Relaxed structures from a DFT study of a vacancy of O at the head-to-tail 90° domain wall on (011) in polar orthorhombic (Pca21) HfO2

They can include metastable forms and reference structures, such as a clean host or a free molecule. Learned potentials proposed many of the starting structures, and made any amorphous part.

The defect with the wall at one place (Hf88O175), relaxed in r2SCAN+rVV10:
263
Lattice="7.1141 5.2312 0 0 10.4624 0 3.5564 -0.0795 39.3342" pbc="T T T"
O 1.426 3.363 0.303
O 1.426 8.595 0.303
O 4.847 3.723 0.771
O 1.595 6.045 0.82
O 4.847 8.954 0.771
O 1.595 11.276 0.821
Hf 6.664 7.95 0.865
Hf 6.664 13.181 0.865
Hf 3.148 2.46 0.963
O 5.021 6.359 1.006
Hf 3.148 7.691 0.963
O 5.021 11.59 1.006
O 6.769 9.683 2.131
O 6.77 14.915 2.131
O 2.939 4.052 2.509
O 2.939 9.284 2.509
Hf 4.822 5.035 2.627
O 7.149 7.096 2.62
Hf 4.822 10.266 2.627
O 7.149 12.327 2.62
Hf 1.317 5.393 2.779
O 3.18 6.651 2.777
Hf 1.317 10.624 2.779
O 3.18 11.882 2.777
O 4.947 8.534 3.87
O 4.947 13.765 3.87
O 1.138 3.802 4.348
O 1.138 9.033 4.348
Hf 2.991 2.769 4.417
O 5.424 5.914 4.356
Hf 2.991 8.001 4.418
O 5.425 11.145 4.357
O 1.411 1.202 4.626
O 1.411 6.433 4.626
Hf 6.643 7.668 4.565
Hf 6.644 12.899 4.565
O 3.171 4.517 5.63
O 3.171 9.748 5.63
O 3.666 7.141 6.127
O 6.448 9.234 6.13
O 3.666 12.372 6.127
O 6.448 14.466 6.13
Hf 1.194 5.044 6.207
Hf 1.195 10.276 6.207
Hf 4.86 5.385 6.331
Hf 4.86 10.617 6.331
O 6.728 6.611 6.411
O 6.728 11.843 6.411
O 1.385 3.294 7.408
O 1.385 8.525 7.407
O 4.658 3.822 7.911
O 1.894 5.906 7.908
O 4.658 9.053 7.91
O 1.894 11.137 7.908
Hf 6.515 8.003 7.989
Hf 6.515 13.234 7.989
Hf 3.079 2.433 8.111
Hf 3.078 7.664 8.111
O 4.94 6.44 8.191
O 4.94 11.671 8.19
O 6.715 4.527 9.182
O 6.715 9.758 9.181
O 2.872 3.996 9.691
O 7.223 7.143 9.688
O 2.872 9.227 9.691
O 7.223 12.375 9.688
Hf 4.729 5.049 9.768
Hf 4.729 10.28 9.766
Hf 1.294 5.387 9.891
Hf 1.294 10.618 9.892
O 3.155 6.612 9.973
O 3.156 11.843 9.973
O 4.931 3.294 10.96
O 4.931 8.525 10.959
Hf 2.944 2.773 11.547
O 1.087 3.826 11.47
O 5.437 5.908 11.468
Hf 2.943 8.004 11.546
O 1.086 9.057 11.47
O 5.439 11.139 11.466
Hf 6.623 7.664 11.668
Hf 6.624 12.897 11.671
O 1.372 1.21 11.752
O 1.371 6.442 11.752
O 3.147 4.529 12.74
O 3.146 9.761 12.736
O 3.654 1.915 13.248
O 3.653 7.146 13.248
O 6.416 9.228 13.248
O 6.416 3.998 13.251
Hf 8.273 10.282 13.325
Hf 8.275 15.515 13.33
Hf 4.838 10.621 13.447
Hf 4.839 5.388 13.454
O 6.701 6.612 13.53
O 6.699 11.844 13.532
O 1.362 3.299 14.52
O 1.361 8.528 14.521
O 1.867 0.677 15.03
O 4.634 3.827 15.036
O 1.868 5.911 15.025
O 4.628 9.059 15.024
Hf 6.486 8.004 15.099
Hf 6.485 13.236 15.105
Hf 3.053 2.437 15.232
Hf 3.053 7.667 15.228
O 4.92 6.446 15.312
O 4.914 11.672 15.312
O 6.681 4.528 16.306
O 6.686 9.755 16.3
O 2.862 4.004 16.812
O 7.201 7.147 16.796
O 2.851 9.226 16.814
O 7.193 12.374 16.803
Hf 4.713 5.074 16.907
Hf 4.695 10.283 16.877
Hf 8.37 5.381 17.023
Hf 8.381 10.611 17.003
O 3.134 1.387 17.091
O 3.146 6.598 17.089
O 4.913 3.356 18.122
O 4.909 8.502 18.077
O 8.189 9.045 18.573
O 5.396 11.145 18.573
O 8.198 14.265 18.585
Hf 2.919 2.768 18.668
Hf 2.941 7.967 18.671
Hf 6.6 7.665 18.765
Hf 6.602 12.902 18.789
O 8.474 6.441 18.875
O 8.459 11.659 18.863
O 3.101 4.488 19.922
O 3.117 9.707 19.92
O 3.616 1.883 20.357
O 6.414 4.002 20.359
Hf 8.238 5.046 20.431
O 3.617 7.103 20.369
O 6.412 9.235 20.354
Hf 8.236 10.285 20.446
Hf 4.812 5.354 20.563
O 6.599 6.616 20.581
Hf 4.821 10.591 20.568
O 6.649 11.853 20.634
O 8.413 8.553 21.686
O 8.417 13.79 21.698
O 8.802 5.978 22.126
O 4.718 8.985 22.143
O 8.829 11.201 22.139
O 4.718 3.75 22.151
Hf 6.489 7.924 22.242
Hf 3.032 2.472 22.321
Hf 3.034 7.703 22.331
Hf 6.495 13.164 22.26
O 4.891 6.368 22.433
O 4.878 11.596 22.426
O 6.686 4.355 23.726
O 6.687 9.586 23.71
O 2.901 4.091 23.764
O 2.903 9.328 23.759
Hf 4.68 5.035 24.038
O 7.039 7.004 23.98
Hf 4.684 10.266 24.037
O 7.032 12.227 23.985
O 2.999 1.473 24.123
Hf 8.412 5.353 24.138
O 3.003 6.702 24.132
Hf 8.412 10.577 24.142
O 4.893 3.317 25.306
O 4.893 8.549 25.303
O 4.732 5.999 25.821
O 8.591 8.907 25.771
O 4.723 11.228 25.82
O 8.596 14.139 25.771
Hf 6.772 7.903 25.863
Hf 6.775 13.139 25.865
Hf 3.175 2.41 25.965
O 8.417 6.312 26.008
Hf 3.176 7.641 25.97
O 8.418 11.544 26.01
O 6.674 4.406 27.133
O 6.671 9.637 27.13
O 3.389 4.004 27.51
O 3.39 9.235 27.512
Hf 8.623 4.988 27.628
O 6.296 7.049 27.621
Hf 8.621 10.218 27.628
O 6.295 12.281 27.619
O 3.148 1.371 27.78
Hf 5.012 5.345 27.779
O 3.149 6.601 27.782
Hf 5.012 10.577 27.778
O 8.499 8.488 28.874
O 8.5 13.719 28.874
O 5.195 3.753 29.347
O 5.196 8.984 29.348
Hf 3.343 2.721 29.419
O 8.027 5.868 29.358
Hf 3.344 7.952 29.42
O 8.025 11.099 29.357
O 4.925 6.385 29.627
Hf 6.804 7.621 29.567
O 4.925 11.616 29.626
Hf 6.804 12.852 29.566
O 3.168 4.465 30.636
O 3.169 9.696 30.637
O 7 3.96 31.132
O 9.795 7.089 31.128
O 7 9.191 31.133
O 9.795 12.32 31.129
Hf 5.143 5 31.208
Hf 5.143 10.232 31.207
Hf 8.594 5.336 31.333
Hf 8.594 10.567 31.333
O 6.729 6.566 31.413
O 6.728 11.797 31.412
O 4.964 3.257 32.427
O 4.964 8.488 32.427
O 4.463 5.863 32.909
O 8.789 8.999 32.906
O 4.463 11.095 32.909
O 8.788 14.23 32.906
Hf 6.942 7.948 32.993
Hf 6.942 13.179 32.993
Hf 3.268 2.394 33.115
Hf 3.268 7.625 33.115
O 8.523 6.388 33.192
O 8.523 11.619 33.192
O 6.756 4.441 34.254
O 6.757 9.672 34.255
O 3.452 3.96 34.687
O 6.26 7.068 34.687
O 3.452 9.191 34.687
O 6.26 12.299 34.687
Hf 8.738 5.014 34.774
Hf 8.738 10.245 34.775
Hf 5.046 5.32 34.899
Hf 5.046 10.551 34.899
O 3.219 1.349 34.967
O 3.219 6.58 34.967
O 8.569 8.522 36.033
O 8.569 13.753 36.033
O 5.156 3.725 36.475
O 8.15 5.931 36.468
O 5.156 8.956 36.475
O 8.15 11.163 36.467
Hf 3.379 2.667 36.587
Hf 3.379 7.898 36.587
Hf 6.836 7.666 36.655
Hf 6.836 12.898 36.656
O 4.992 6.334 36.76
O 4.992 11.565 36.76
O 10.303 9.557 38.05
O 10.303 14.788 38.05
O 6.969 4.054 38.104
O 6.969 9.285 38.104
O 9.951 6.967 38.314
O 9.951 12.198 38.314
Hf 5.194 5.004 38.372
Hf 5.194 10.235 38.372
Hf 8.574 5.314 38.472
O 6.872 6.669 38.462
Hf 8.574 10.545 38.472
O 6.873 11.9 38.462
